Relaxed point defects in As3PB4 (Pmn21)

Each is one defect in a periodic cell, named by the atoms that it adds and removes. Nearby atoms may have rearranged, and its site needn't be the most stable one. Unless it was free, the lattice is the bulk crystal's, which may come from another functional.

One As vacancy (As23B32P8, charge -3, atomic moments summing to 1.1 μB), relaxed in r2SCAN+rVV10:
63
Lattice="6.6287 5.7399 -5.4955 6.6287 -5.7399 -5.4955 -6.6287 5.7399 -5.4955" pbc="T T T"
B 6.631 4.765 -14.518
As 4.975 3.836 -13.733
As 8.289 3.849 -13.741
P 3.324 6.697 -13.733
B 3.411 0.917 -11.828
B 9.953 1 -11.761
B 3.329 6.708 -11.759
B 8.223 3.872 -11.659
B 1.597 4.1 -11.749
B 6.622 0.881 -11.647
B 5.03 3.848 -11.644
B 1.594 9.586 -11.645
As 4.932 1.902 -10.983
As 8.283 1.912 -10.99
P 0.018 4.767 -11.004
As 3.299 4.799 -10.993
P 6.627 4.776 -10.992
As 1.654 7.623 -10.988
B 6.634 -0.983 -9.023
B 0.014 4.752 -9.027
B 6.633 4.759 -9.02
B 3.312 -0.855 -8.905
B 9.944 -0.874 -8.911
B -1.695 1.874 -8.908
B 1.728 1.871 -8.905
B 4.898 1.876 -8.904
B 8.35 1.873 -8.904
B 3.306 4.863 -8.911
B -1.717 7.625 -8.917
B 1.721 7.618 -8.902
As 0.059 0.947 -8.272
P 3.269 0.985 -8.254
As 1.665 3.782 -8.281
As 4.968 -1.902 -8.241
As 8.29 -1.89 -8.218
As 6.628 0.919 -8.227
As -1.648 3.834 -8.247
As 4.962 3.835 -8.245
As 8.293 3.833 -8.235
P -3.307 6.7 -8.231
As 0.004 6.655 -8.232
P 3.32 6.698 -8.241
B 3.322 0.96 -6.277
B 6.527 -4.959 -6.213
B 5.045 -1.893 -6.151
B -0.006 0.862 -6.17
B -1.607 3.868 -6.16
B 1.596 3.875 -6.173
B 5.023 3.854 -6.16
B 6.612 0.863 -6.146
As 5.028 -3.843 -5.491
As 3.318 -0.932 -5.49
As -1.645 1.91 -5.502
As 1.657 1.896 -5.498
As 4.959 1.907 -5.495
As -3.335 4.846 -5.49
P -0.002 4.787 -5.501
As 3.313 4.831 -5.494
P 6.628 4.776 -5.503
B 3.319 -0.875 -3.415
B -1.706 1.882 -3.421
B 1.725 1.873 -3.417
As 0.011 0.922 -2.72

One As vacancy (As23B32P8, charge -2, atomic moments summing to 0.5 μB), relaxed in r2SCAN+rVV10:
63
Lattice="6.6287 5.7399 -5.4955 6.6287 -5.7399 -5.4955 -6.6287 5.7399 -5.4955" pbc="T T T"
B 6.629 4.761 -14.526
As 4.974 3.835 -13.739
As 8.289 3.841 -13.746
P 3.324 6.698 -13.738
B 3.394 0.927 -11.824
B 9.958 0.999 -11.759
B 3.33 6.71 -11.761
B 5.029 3.853 -11.655
B 8.224 3.858 -11.664
B 1.599 3.99 -11.706
B 1.594 9.591 -11.654
B 6.618 0.886 -11.648
As 4.928 1.9 -10.998
As 8.285 1.907 -10.994
P 0.022 4.764 -11.004
As 3.297 4.793 -10.993
P 6.629 4.775 -10.996
As 1.656 7.634 -10.992
B 6.633 -0.982 -9.021
B 0.002 4.766 -9.027
B 6.636 4.765 -9.023
B 3.314 -0.867 -8.918
B 9.943 -0.878 -8.909
B -1.707 1.881 -8.919
B 4.909 1.884 -8.918
B 8.351 1.88 -8.911
B 3.319 4.872 -8.912
B -1.725 7.62 -8.919
B 1.722 7.621 -8.908
B 1.725 1.887 -8.806
As 0.021 0.934 -8.266
P 3.308 0.968 -8.253
As 1.662 3.829 -8.266
As 4.97 -1.902 -8.246
As 8.288 -1.911 -8.217
As 6.627 0.927 -8.237
As -1.656 3.836 -8.244
As 4.973 3.838 -8.243
As 8.29 3.834 -8.239
P -3.315 6.7 -8.229
As -0.004 6.671 -8.235
P 3.327 6.707 -8.241
B 3.315 0.962 -6.27
B 6.544 -4.94 -6.205
B 5.042 -1.887 -6.162
B 0 0.866 -6.167
B 6.615 0.868 -6.154
B 5.035 3.848 -6.16
B -1.608 3.859 -6.16
B 1.596 3.876 -6.168
As 5.028 -3.844 -5.5
As 3.315 -0.939 -5.493
As -1.649 1.905 -5.496
As 1.655 1.907 -5.502
As 4.965 1.899 -5.495
As -3.333 4.849 -5.502
P -0.009 4.788 -5.499
As 3.321 4.825 -5.493
P 6.629 4.789 -5.511
B 3.313 -0.874 -3.417
B -1.699 1.881 -3.419
B 1.723 1.881 -3.423
As 0.017 0.927 -2.713

One B vacancy (As24B31P8, charge -3), relaxed in r2SCAN+rVV10:
63
Lattice="6.6287 5.7399 -5.4955 6.6287 -5.7399 -5.4955 -6.6287 5.7399 -5.4955" pbc="T T T"
B 6.631 4.763 -14.518
As 4.964 3.846 -13.74
As 8.29 3.838 -13.737
B 3.315 0.973 -11.77
B 9.962 0.953 -11.755
B 3.316 6.737 -11.772
B 8.229 3.846 -11.653
B 1.603 3.86 -11.68
B 5.012 3.86 -11.662
B 1.598 9.608 -11.659
B 6.6 0.866 -11.638
As 1.656 1.903 -10.995
As 4.963 1.922 -10.993
As 8.286 1.881 -11.001
As 3.311 4.832 -10.993
P 6.62 4.765 -11.001
As 1.654 7.654 -10.99
B 6.608 -0.963 -9.038
B 0.028 4.75 -9.042
B 6.62 4.753 -9.025
B 3.316 -0.867 -8.908
B 9.968 -0.854 -8.93
B -1.707 1.89 -8.912
B 1.717 1.91 -8.932
B 4.905 1.892 -8.909
B 8.348 1.88 -8.918
B 3.287 4.859 -8.929
B -1.714 7.625 -8.915
B 1.718 7.621 -8.906
As 8.295 -1.902 -8.256
P 9.953 0.966 -8.252
As 4.974 -1.902 -8.238
As 0.013 0.93 -8.233
As 6.626 0.929 -8.239
P 3.302 0.973 -8.243
As -1.641 3.846 -8.242
As 4.954 3.846 -8.235
As 8.29 3.838 -8.247
As -0.003 6.655 -8.235
P 3.319 6.691 -8.244
As 1.653 3.841 -8.141
B 3.289 0.972 -6.258
B 6.631 -4.875 -6.164
B 5.044 -1.892 -6.164
B 6.626 0.879 -6.159
B -1.598 3.878 -6.151
B 0.024 0.849 -6.144
B 5.042 3.88 -6.147
As 4.977 -3.837 -5.499
P 6.633 -0.96 -5.507
As 3.323 -0.927 -5.497
As -1.637 1.907 -5.504
As 4.964 1.913 -5.503
As 1.647 1.98 -5.52
As -3.318 4.805 -5.494
P -0.012 4.783 -5.493
As 3.275 4.757 -5.513
P 6.636 4.771 -5.505
B 3.324 -0.874 -3.416
B -1.716 1.881 -3.421
B 1.719 1.857 -3.442
As 0.007 0.924 -2.752
P 3.311 0.964 -2.757

One B vacancy (As24B31P8, charge -2, atomic moments summing to 0.6 μB), loosely relaxed in r2SCAN+rVV10:
63
Lattice="6.6287 5.7399 -5.4955 6.6287 -5.7399 -5.4955 -6.6287 5.7399 -5.4955" pbc="T T T"
B 6.63 4.764 -14.517
As 4.967 3.84 -13.744
As 8.291 3.838 -13.739
P 3.324 6.709 -13.743
B 3.322 0.969 -11.775
B 9.975 0.976 -11.757
B 3.313 6.725 -11.77
B 6.64 0.853 -11.653
B 5.022 3.842 -11.666
B 1.603 3.858 -11.677
B 8.228 3.852 -11.658
B 1.602 9.595 -11.663
As 1.66 1.903 -10.994
As 4.973 1.899 -10.99
As 8.297 1.898 -10.997
As 3.312 4.817 -10.99
P 6.615 4.756 -10.998
As 1.649 7.646 -10.986
B 6.617 -0.968 -9.018
B 0.03 4.752 -9.044
B 6.622 4.753 -9.022
B 3.317 -0.865 -8.91
B 9.963 -0.847 -8.924
B -1.706 1.889 -8.911
B 1.715 1.908 -8.933
B 4.907 1.888 -8.911
B 8.349 1.883 -8.917
B 3.29 4.86 -8.928
B -1.716 7.625 -8.917
B 1.72 7.622 -8.905
As 8.301 -1.908 -8.252
As 4.972 -1.905 -8.238
As 0.013 0.929 -8.234
As 6.628 0.932 -8.239
P 3.302 0.975 -8.247
As -1.637 3.844 -8.249
As 1.66 3.838 -8.157
As 4.955 3.843 -8.24
As 8.292 3.837 -8.248
As 0.002 6.655 -8.243
P 3.322 6.693 -8.244
B 3.277 0.994 -6.265
B 6.634 -4.869 -6.164
B 5.043 -1.877 -6.165
B 6.62 0.88 -6.161
B -1.571 3.85 -6.167
B 5.022 3.875 -6.159
B 0.01 0.836 -6.149
As 4.986 -3.818 -5.494
P 6.634 -0.956 -5.511
As 3.313 -0.911 -5.498
As -1.648 1.894 -5.5
As 4.953 1.917 -5.503
As 1.602 1.969 -5.51
As -3.309 4.811 -5.493
P -0.02 4.786 -5.461
As 3.261 4.809 -5.499
P 6.625 4.78 -5.499
B 3.323 -0.874 -3.418
B -1.716 1.881 -3.42
B 1.711 1.856 -3.439
P 3.312 0.963 -2.76
As 0.005 0.923 -2.748

One interstitial P atom (As24B32P9, charge +1), loosely relaxed in r2SCAN+rVV10:
65
Lattice="6.6287 5.7399 -5.4955 6.6287 -5.7399 -5.4955 -6.6287 5.7399 -5.4955" pbc="T T T"
B 6.541 4.907 -14.596
As 4.99 3.863 -13.767
As 9.01 2.851 -12.906
B 3.304 1.045 -11.803
B 3.297 6.734 -11.795
B 6.543 0.803 -11.709
B 1.589 3.879 -11.704
B 5.039 3.879 -11.711
B 1.598 9.645 -11.676
As 8.238 1.645 -11.019
As 1.645 1.948 -11.025
As 4.978 1.938 -11.025
As 3.311 4.808 -11.046
P 6.553 4.891 -11.012
As 1.659 7.683 -10.975
B 6.609 -0.975 -9.059
B -0.028 4.741 -9.062
B 3.313 -0.7 -8.971
B 4.981 1.933 -8.956
B -1.793 1.961 -8.966
B 3.364 4.735 -8.986
B 6.639 4.821 -9.047
B -1.698 7.66 -8.951
B 9.944 -0.868 -8.931
B 1.709 1.941 -8.949
B 8.342 1.907 -8.944
B 1.728 7.368 -8.904
As 4.92 -1.883 -8.28
As 8.275 -1.878 -8.279
As 6.633 0.926 -8.269
P 9.932 0.98 -8.279
As -0.084 1.082 -8.278
P 3.373 1.109 -8.283
As 5.03 3.832 -8.281
As -1.705 3.876 -8.28
As 1.649 3.856 -8.278
As 8.293 3.876 -8.296
P 3.389 6.49 -8.324
As -0.05 6.608 -8.271
P 1.553 -1.019 -8.229
B 1.58 -1.166 -6.373
B 3.363 1.124 -6.307
B 3.364 6.563 -6.311
B 6.622 -4.804 -6.203
B 5.004 -1.843 -6.21
B 6.645 0.889 -6.18
B -0.058 0.98 -6.193
B -1.648 3.879 -6.195
B 1.583 3.873 -6.203
B 5.079 3.871 -6.204
P 6.624 4.85 -5.558
As 4.935 -3.81 -5.538
P 6.627 -0.951 -5.538
As 3.37 -0.747 -5.503
As -1.709 1.955 -5.525
As 1.643 1.952 -5.532
As 5.034 1.965 -5.523
P -0.037 4.747 -5.531
As 3.345 4.727 -5.505
As -3.327 4.887 -5.538
B -1.734 1.874 -3.457
B 1.716 1.931 -3.458
B 3.303 -0.791 -3.435
As 0.01 0.984 -2.779
P 3.311 1.036 -2.782

One interstitial P atom (As24B32P9, charge +3), loosely relaxed in r2SCAN+rVV10:
65
Lattice="6.6287 5.7399 -5.4955 6.6287 -5.7399 -5.4955 -6.6287 5.7399 -5.4955" pbc="T T T"
B 6.633 4.764 -14.509
As 4.987 3.829 -13.739
As 8.287 3.855 -13.718
P 1.661 5.754 -12.241
B 3.321 0.983 -11.773
B 3.344 6.727 -11.787
B 9.94 0.967 -11.747
B 1.569 3.837 -11.656
B 5.088 3.822 -11.684
B 1.59 9.67 -11.685
B 6.634 0.859 -11.644
B 8.227 3.855 -11.645
As 1.66 1.863 -10.962
As 4.977 1.889 -10.99
As 8.283 1.9 -10.991
P 6.642 4.769 -10.984
As 3.442 4.755 -10.887
As 1.67 7.794 -10.885
B 6.606 -0.999 -9.03
B -0.002 4.758 -8.968
B 6.619 4.758 -9.014
B 3.309 -0.871 -8.903
B 9.967 -0.884 -8.906
B -1.668 1.902 -8.929
B 1.709 1.873 -8.896
B 4.846 1.914 -8.927
B 8.351 1.906 -8.91
B -1.716 7.616 -8.897
B 3.306 4.867 -8.838
B 1.715 7.629 -8.837
As 8.286 -1.981 -8.317
As 6.562 0.954 -8.315
P 9.998 0.992 -8.304
As 4.95 -1.91 -8.241
As 0.001 0.923 -8.234
P 3.301 0.959 -8.242
As -1.669 3.832 -8.234
As 1.653 3.818 -8.224
As 4.971 3.836 -8.225
As 8.286 3.854 -8.247
P -3.308 6.685 -8.241
As -0.007 6.667 -8.223
P 3.318 6.707 -8.222
B 3.318 0.966 -6.274
B 6.617 -4.855 -6.166
B 4.963 -1.913 -6.178
B 6.589 0.841 -6.16
B -0.002 0.853 -6.163
B 1.595 3.841 -6.15
B -1.614 3.856 -6.163
B 5.036 3.862 -6.154
As 4.969 -3.847 -5.493
As 3.296 -0.929 -5.481
As -1.61 1.917 -5.462
As 1.656 1.884 -5.49
As 4.937 1.927 -5.465
As -3.306 4.828 -5.478
P -0.005 4.758 -5.505
As 3.307 4.8 -5.491
P 6.618 4.803 -5.486
P 6.507 -1.036 -5.428
B 3.319 -0.878 -3.409
B 1.714 1.802 -3.434
B -1.716 1.877 -3.4
As -0.011 0.912 -2.736

One interstitial P atom (As24B32P9, charge -1), loosely relaxed in r2SCAN+rVV10:
65
Lattice="6.6287 5.7399 -5.4955 6.6287 -5.7399 -5.4955 -6.6287 5.7399 -5.4955" pbc="T T T"
B 6.635 4.756 -14.536
As 4.992 3.82 -13.77
As 8.275 3.827 -13.739
B 9.896 0.905 -11.791
B 3.334 1.014 -11.778
B 1.815 3.824 -11.806
B 3.361 6.726 -11.773
B 8.149 3.836 -11.68
B 5.12 3.86 -11.702
B 1.65 9.734 -11.667
B 6.62 0.859 -11.629
P 0.945 5.301 -11.072
As 1.646 1.935 -11.004
As 4.983 1.932 -11.012
As 8.278 1.891 -11.011
As 3.458 4.785 -11.022
P 6.633 4.768 -11.009
As 1.759 7.829 -11.022
B 6.639 -0.984 -8.989
B 6.602 4.753 -9.032
B 3.319 -0.872 -8.881
B 9.954 -0.897 -8.949
B -1.739 1.828 -8.892
B 1.714 1.862 -8.922
B 4.903 1.894 -8.945
B 8.369 1.895 -8.948
B 3.287 4.84 -8.95
B -1.692 7.594 -8.934
B 1.704 7.611 -8.94
B -0.184 4.631 -8.752
As 8.329 -1.947 -8.318
P 9.934 0.923 -8.253
As 6.647 0.978 -8.331
As 1.622 3.8 -8.254
P 3.294 6.673 -8.271
As 4.968 -1.914 -8.196
As -0.001 0.908 -8.244
P 3.321 0.956 -8.249
As 4.95 3.834 -8.246
As 8.258 3.853 -8.242
As -0.011 6.626 -8.2
As -1.802 3.729 -8.059
B 6.82 1.136 -6.355
B 3.345 0.939 -6.279
B 6.62 -4.862 -6.162
B 0.024 0.858 -6.165
B 1.593 3.815 -6.167
B 5.036 3.848 -6.177
B 4.817 -2.041 -6.131
B -1.652 3.825 -6.042
As 4.917 -3.935 -5.484
As 3.177 -0.982 -5.501
As -1.627 1.88 -5.454
As 1.682 1.871 -5.517
As 5.048 1.858 -5.522
P -0.011 4.75 -5.48
As 3.298 4.771 -5.519
P 6.633 4.792 -5.513
As -3.291 4.89 -5.45
P 5.731 -0.902 -4.969
B 1.721 1.847 -3.451
B 3.279 -0.896 -3.409
B -1.721 1.862 -3.387
P 3.323 0.949 -2.773
As -0.002 0.914 -2.744

One interstitial P atom (As24B32P9, charge -3), loosely relaxed in r2SCAN+rVV10:
65
Lattice="6.6287 5.7399 -5.4955 6.6287 -5.7399 -5.4955 -6.6287 5.7399 -5.4955" pbc="T T T"
B 6.732 4.316 -14.693
As 8.372 3.686 -13.765
As 5.006 3.827 -13.784
B 3.357 1.009 -11.848
B 9.992 0.968 -11.772
B 3.318 6.749 -11.793
B 6.665 0.872 -11.7
B 8.239 3.847 -11.688
B 1.652 3.936 -11.728
B 5.071 3.869 -11.703
B 1.629 9.557 -11.737
As 1.793 2.032 -11.069
As 5.016 1.902 -11.039
As 8.301 1.899 -11.02
P 6.645 4.802 -10.994
As 3.362 4.858 -11.031
As 1.662 7.632 -11
B 0.121 0.8 -10.948
P 0.715 0.505 -9.172
B 6.648 -0.963 -9.046
B 9.971 -0.836 -8.952
B 4.984 1.871 -8.955
B 1.982 1.972 -9.025
B 0.005 4.73 -9.05
B 6.642 4.795 -9.038
B -1.714 7.591 -8.955
B 3.332 -0.85 -8.928
B 8.27 1.887 -8.95
B -1.978 2.076 -8.888
B 3.362 4.869 -8.941
B 1.781 7.512 -8.921
As 8.317 -1.873 -8.302
As 6.634 0.932 -8.267
P 3.428 0.987 -8.292
P 9.826 1.012 -8.273
As 1.683 3.822 -8.284
As 4.996 3.818 -8.307
As 8.293 3.837 -8.302
As 0.022 6.635 -8.281
As 4.997 -1.883 -8.242
As -1.707 3.938 -8.247
P 3.379 6.661 -8.246
As -0.822 0.847 -7.789
B 3.32 0.965 -6.325
B 5.067 -1.887 -6.166
B 6.633 0.867 -6.182
B 5.017 3.798 -6.248
B -1.617 3.924 -6.17
B 1.609 3.872 -6.211
B -0.05 0.966 -5.995
P 6.628 4.586 -5.572
P 6.65 -0.965 -5.527
As 3.326 -0.924 -5.535
As 1.667 1.934 -5.55
As 4.964 1.873 -5.531
P 0.009 4.793 -5.529
As 3.337 4.812 -5.534
As -3.344 4.866 -5.512
As 5.003 -3.838 -5.414
As -1.702 1.993 -5.407
B 3.279 -0.81 -3.457
B 1.714 1.917 -3.466
B -1.702 1.909 -3.365
P 3.298 0.99 -2.817
As 0.019 0.955 -2.727

One interstitial P atom (As24B32P9, charge +2, atomic moments summing to 0.5 μB), loosely relaxed in r2SCAN+rVV10:
65
Lattice="6.6287 5.7399 -5.4955 6.6287 -5.7399 -5.4955 -6.6287 5.7399 -5.4955" pbc="T T T"
B 6.633 4.766 -14.513
As 4.988 3.832 -13.743
As 8.288 3.857 -13.721
P 1.699 5.76 -12.045
B 3.33 0.983 -11.776
B 9.936 0.965 -11.755
B 3.371 6.73 -11.822
B 5.13 3.816 -11.685
B 1.595 9.691 -11.685
B 6.634 0.854 -11.648
B 1.549 3.818 -11.644
B 8.233 3.86 -11.65
As 1.653 1.852 -10.974
As 4.983 1.888 -10.993
As 8.282 1.902 -10.989
P 6.663 4.771 -10.988
As 3.474 4.694 -10.89
As 1.635 7.816 -10.889
B 6.614 -0.988 -9.019
B -0.012 4.755 -8.982
B 6.624 4.758 -9.019
B 3.312 -0.868 -8.906
B 9.961 -0.877 -8.905
B -1.674 1.899 -8.946
B 1.708 1.87 -8.905
B 4.862 1.903 -8.932
B 8.349 1.902 -8.907
B 3.317 4.864 -8.852
B -1.72 7.62 -8.902
B 1.713 7.634 -8.848
As 8.287 -1.957 -8.293
As 6.573 0.956 -8.292
P 10.001 0.997 -8.305
As 4.952 -1.905 -8.238
As -0.001 0.927 -8.239
P 3.301 0.964 -8.246
As -1.67 3.828 -8.235
As 1.652 3.822 -8.234
As 4.976 3.831 -8.228
As 8.288 3.854 -8.249
P -3.311 6.691 -8.245
As -0.009 6.663 -8.23
P 3.317 6.705 -8.231
B 3.301 0.964 -6.275
B 6.606 -4.865 -6.171
B 4.941 -1.918 -6.171
B 6.557 0.845 -6.174
B -0.003 0.855 -6.165
B -1.613 3.849 -6.163
B 1.595 3.841 -6.156
B 5.034 3.858 -6.158
As 4.966 -3.85 -5.506
As 3.286 -0.93 -5.483
As -1.621 1.909 -5.459
As 1.648 1.885 -5.491
As 4.924 1.924 -5.473
As -3.296 4.837 -5.482
P -0.003 4.756 -5.498
As 3.307 4.801 -5.49
P 6.608 4.802 -5.492
P 6.48 -1.05 -5.438
B 3.317 -0.874 -3.411
B 1.713 1.827 -3.432
B -1.716 1.88 -3.398
As -0.007 0.914 -2.741

One interstitial P atom (As24B32P9, charge -2, atomic moments summing to 0.4 μB), loosely relaxed in r2SCAN+rVV10:
65
Lattice="6.6287 5.7399 -5.4955 6.6287 -5.7399 -5.4955 -6.6287 5.7399 -5.4955" pbc="T T T"
B 6.754 4.384 -14.664
As 8.382 3.701 -13.754
As 5.007 3.826 -13.78
B 3.366 1.001 -11.851
B 9.991 0.971 -11.773
B 3.319 6.745 -11.791
B 6.668 0.871 -11.699
B 8.245 3.848 -11.683
B 1.651 3.937 -11.734
B 5.067 3.861 -11.701
B 1.626 9.562 -11.728
As 1.812 2.032 -11.084
B 0.107 0.828 -10.992
As 5.021 1.897 -11.037
As 8.304 1.897 -11.017
As 3.359 4.849 -11.031
P 6.647 4.791 -10.995
As 1.665 7.63 -11.004
P 0.692 0.574 -9.199
B 0.009 4.74 -9.05
B 6.65 -0.97 -9.047
B 9.97 -0.838 -8.951
B 4.982 1.862 -8.955
B 1.993 1.957 -9.026
B 6.637 4.781 -9.038
B -1.709 7.592 -8.953
B 3.348 -0.87 -8.927
B 8.266 1.886 -8.949
B -1.989 2.082 -8.886
B 3.35 4.854 -8.94
B 1.781 7.525 -8.923
As 8.318 -1.875 -8.304
As 6.632 0.926 -8.267
P 3.432 0.971 -8.283
P 9.814 1.013 -8.27
As 1.676 3.819 -8.277
As 4.988 3.808 -8.304
As 8.288 3.838 -8.294
As 0.024 6.643 -8.276
As 5.003 -1.901 -8.242
As -1.706 3.944 -8.243
P 3.372 6.658 -8.247
As -0.851 0.833 -7.8
B 3.324 0.97 -6.318
B 5.06 -1.885 -6.166
B 6.633 0.868 -6.185
B 5.015 3.798 -6.244
B -1.612 3.917 -6.17
B 1.612 3.873 -6.206
B -0.043 0.947 -6.011
P 6.625 4.607 -5.572
P 6.652 -0.962 -5.529
As 3.326 -0.923 -5.527
As 1.67 1.932 -5.547
As 4.97 1.875 -5.527
P 0.013 4.791 -5.528
As 3.339 4.812 -5.531
As -3.337 4.857 -5.513
As 4.987 -3.823 -5.413
As -1.693 1.985 -5.415
B 3.276 -0.812 -3.454
B 1.715 1.912 -3.465
B -1.701 1.893 -3.372
P 3.301 0.99 -2.817
As 0.015 0.942 -2.724

One interstitial As atom (As25B32P8, charge +1), loosely relaxed in r2SCAN+rVV10:
65
Lattice="6.6287 5.7399 -5.4955 6.6287 -5.7399 -5.4955 -6.6287 5.7399 -5.4955" pbc="T T T"
B 6.446 4.748 -14.516
As 8.037 3.623 -13.7
As 4.855 3.847 -13.716
B 9.924 0.984 -11.764
B 3.379 1.127 -11.814
B 3.285 6.735 -11.769
B 1.591 3.858 -11.662
B 5.035 3.959 -11.658
B 6.633 0.884 -11.645
B 8.215 3.878 -11.642
B 1.326 9.492 -11.589
As 1.64 1.895 -10.986
As 8.283 1.918 -10.974
As 5.024 2.05 -10.985
As 3.296 4.839 -10.981
P 6.638 4.832 -10.978
As 1.584 7.573 -10.978
As 2.009 -0.817 -10.057
B 6.659 -0.986 -9.015
B 3.834 -0.559 -9.019
B -0.019 4.728 -9.037
B 6.641 4.812 -9.001
B 9.886 -0.856 -8.906
B -1.73 1.861 -8.918
B 1.72 1.892 -8.91
B 8.338 1.91 -8.885
B 4.96 1.994 -8.904
B 3.303 4.883 -8.917
B 1.646 7.493 -8.918
B -1.736 7.635 -8.914
As -1.648 3.803 -8.279
As 5.024 -1.927 -8.208
As 8.285 -1.888 -8.229
As -0.014 0.92 -8.229
As 6.629 0.938 -8.245
P 9.924 0.972 -8.243
P 3.384 1.106 -8.208
As 1.658 3.85 -8.244
As 4.966 3.908 -8.249
As 8.28 3.867 -8.169
As -0.061 6.606 -8.231
P 3.289 6.698 -8.24
B 6.579 -4.881 -6.166
B 6.58 0.833 -6.168
B 0 0.897 -6.151
B 3.304 0.993 -6.247
B -1.41 3.768 -6.245
B 4.867 3.839 -6.195
B 1.636 3.868 -6.179
B 5.015 -1.894 -6.145
As 4.948 -3.839 -5.495
P 6.609 -0.986 -5.501
As 3.303 -0.917 -5.494
As -1.677 1.896 -5.488
As 1.647 1.931 -5.492
As 4.949 1.905 -5.488
P 6.369 4.744 -5.532
P 0.1 4.764 -5.5
As 3.261 4.824 -5.488
As -2.541 5.159 -5.47
B 3.309 -0.865 -3.374
B -1.751 1.889 -3.422
B 1.704 1.909 -3.413
P 3.308 0.992 -2.769
As -0.01 0.958 -2.743

One interstitial As atom (As25B32P8, charge +3), loosely relaxed in r2SCAN+rVV10:
65
Lattice="6.6287 5.7399 -5.4955 6.6287 -5.7399 -5.4955 -6.6287 5.7399 -5.4955" pbc="T T T"
B 6.635 4.761 -14.507
P 3.414 6.755 -13.808
As 4.992 3.828 -13.731
As 8.29 3.854 -13.716
B 3.321 0.971 -11.773
B 3.398 6.759 -11.752
B 9.943 0.973 -11.745
B 5.085 3.828 -11.674
B 1.595 9.664 -11.673
B 6.635 0.865 -11.638
B 1.578 3.78 -11.625
B 8.233 3.859 -11.642
As 1.659 1.838 -10.96
As 4.968 1.893 -10.999
As 8.287 1.905 -10.994
P 6.644 4.767 -10.984
P -0.01 10.533 -10.981
As 3.433 4.755 -10.888
As 1.668 7.788 -10.884
B 6.601 -1.002 -9.034
B 0.002 4.761 -8.959
B 6.618 4.75 -9.014
B 3.312 -0.872 -8.901
B 9.979 -0.885 -8.91
B -1.637 1.916 -8.939
B 1.707 1.868 -8.894
B 4.814 1.932 -8.942
B 8.358 1.919 -8.915
B -1.718 7.617 -8.891
B 3.305 4.872 -8.837
B 1.716 7.632 -8.834
As 8.288 -2.038 -8.334
As 6.513 0.984 -8.333
As 4.951 -1.911 -8.234
As 0.008 0.919 -8.232
P 3.294 0.958 -8.24
As -1.661 3.835 -8.227
As 1.656 3.818 -8.223
As 4.965 3.843 -8.222
As 8.289 3.857 -8.238
P -3.303 6.674 -8.239
As -0.003 6.67 -8.219
P 3.318 6.71 -8.221
As 8.291 0.019 -6.93
B 3.314 0.966 -6.273
B 6.619 -4.87 -6.164
B 4.976 -1.909 -6.17
B 0.003 0.853 -6.161
B -1.602 3.86 -6.158
B 5.032 3.863 -6.151
B 6.548 0.875 -6.122
B 1.599 3.84 -6.148
As 4.98 -3.844 -5.499
As 3.303 -0.929 -5.481
As -1.587 1.929 -5.456
As 1.656 1.875 -5.501
As 4.919 1.935 -5.461
As -3.301 4.823 -5.477
P 0.001 4.765 -5.51
As 3.309 4.807 -5.494
P 6.521 -1.029 -5.415
B 1.715 1.763 -3.45
B 3.326 -0.885 -3.409
B -1.711 1.877 -3.394
As -0.013 0.9 -2.733

One interstitial As atom (As25B32P8, charge -1), loosely relaxed in r2SCAN+rVV10:
65
Lattice="6.6287 5.7399 -5.4955 6.6287 -5.7399 -5.4955 -6.6287 5.7399 -5.4955" pbc="T T T"
B 6.636 4.772 -14.559
As 8.306 3.85 -13.794
As 4.97 3.853 -13.744
P 3.342 6.731 -13.749
B 9.951 1.003 -11.769
B 3.363 6.773 -11.782
B 5.025 3.849 -11.675
B 8.237 3.831 -11.706
B 1.645 4.156 -11.653
B 1.61 9.534 -11.688
B 6.615 0.905 -11.647
As 1.684 0.737 -11.094
As 4.923 1.896 -11.013
As 8.288 1.902 -11.008
P 6.652 4.726 -11.023
As 3.386 4.906 -10.979
As 1.669 7.628 -11.006
As 1.087 2.734 -10.409
B 6.643 4.722 -9.066
B 6.645 -0.951 -8.99
B 3.336 -0.851 -8.956
B 0.021 4.836 -9.014
B 9.957 -0.847 -8.882
B -1.673 1.881 -8.94
B 4.906 1.894 -8.938
B 8.364 1.893 -8.933
B 3.354 4.922 -8.891
B -1.715 7.648 -8.948
B 1.733 7.634 -8.929
B 1.743 2.086 -8.639
P 3.32 0.998 -8.252
As 6.633 0.97 -8.256
As -1.606 3.834 -8.281
As 4.971 3.831 -8.259
As 8.308 3.833 -8.266
As 4.994 -1.879 -8.245
As 8.305 -1.886 -8.199
As 0.033 0.942 -8.206
As -0.004 6.727 -8.231
P 3.34 6.744 -8.247
As 1.696 4.006 -8.055
B -3.165 6.511 -6.422
B 3.302 0.938 -6.272
B 5.076 -1.866 -6.179
B 6.581 0.982 -6.193
B -1.449 3.777 -6.203
B 4.935 3.777 -6.181
B 0.015 0.824 -6.143
B 1.624 3.947 -6.037
As 5.037 -3.848 -5.529
As 3.316 -0.968 -5.528
P 6.607 -0.785 -5.52
As -1.598 1.892 -5.514
As 1.657 1.918 -5.476
As 4.917 1.895 -5.512
As -3.159 4.636 -5.539
P 6.529 4.61 -5.549
P 0.022 4.812 -5.461
As 3.334 4.854 -5.455
B 3.339 -0.9 -3.462
B -1.704 1.914 -3.451
B 1.727 1.873 -3.385
As -0.027 0.888 -2.841
P 3.358 0.929 -2.826
B -0.166 0.597 -0.869
